Crystal record: La2NiIn4Ge2 (I4/mmm)

La2NiIn4Ge2 was derived from La2NiAl4Ge2 (I4/mmm; itself a constructed crystal) by replacing Al by In.

We optimised the atoms and lattice with plane-wave r2SCAN in VASP, keeping the symmetry. For comparison we relaxed it with PBEsol (VASP), the machine-learned potential MACE-MPA-0 and vdW-DF2 (VASP).

Computing times, on virtual CPUs of a shared Intel Xeon server
Method | k-points | One run
r2SCAN (VASP) | 7×7×7 | 4.9 min on 16 CPUs
PBEsol (VASP) | 7×7×7 | 2.9 min on 6 CPUs
vdW-DF2 (VASP) | 7×7×7 | 5 min on 6 CPUs
MACE-MPA-0 | n/a | under 1 s on 1 CPU
One run is the wall time to compute the 9-atom cell from scratch, at fixed geometry with those k-points, plus any analysis of its bands, orbitals and charges, which differs between methods.

The properties listed below are for a state with no moment on Ni. vdW-DF2 is the second nonlocal van der Waals functional, made for molecules. The density of states is a broadened average over interpolated bands, and can be 20% or more from the value at the Fermi level itself.

The crystal is tetragonal (I4/mmm). Its primitive cell in POSCAR format:
La2NiIn4Ge2
1.0
0 -4.5091 0
0 0 -4.5091
10.5271 -2.2545 2.2545
In Ni Ge La
4 1 2 2
Direct
0.569 0.931 0.862
0.431 0.069 0.138
0.069 0.431 0.862
0.931 0.569 0.138
0 0 0
0.3311 0.6689 0.3377
0.6689 0.3311 0.6623
0.1846 0.8154 0.6309
0.8154 0.1846 0.3691

Property | Method and value
Formation energy (eV/atom) | r2SCAN gives −0.562, PBEsol gives −0.515, MACE-MPA-0 gives −0.473, vdW-DF2 gives −0.371
Volume per atom (Å³) | r2SCAN gives 23.78, PBEsol gives 23.03, MACE-MPA-0 gives 24.48, vdW-DF2 gives 27.19
Bulk modulus (GPa) | MACE-MPA-0 gives 65
Density of states at E_F (states/eV per atom) | r2SCAN gives 0.38, PBEsol gives 0.40, vdW-DF2 gives 0.54

It has no band gap in r2SCAN.

At 0 K, MACE-MPA-0 finds no imaginary vibration in a supercell of 36 atoms.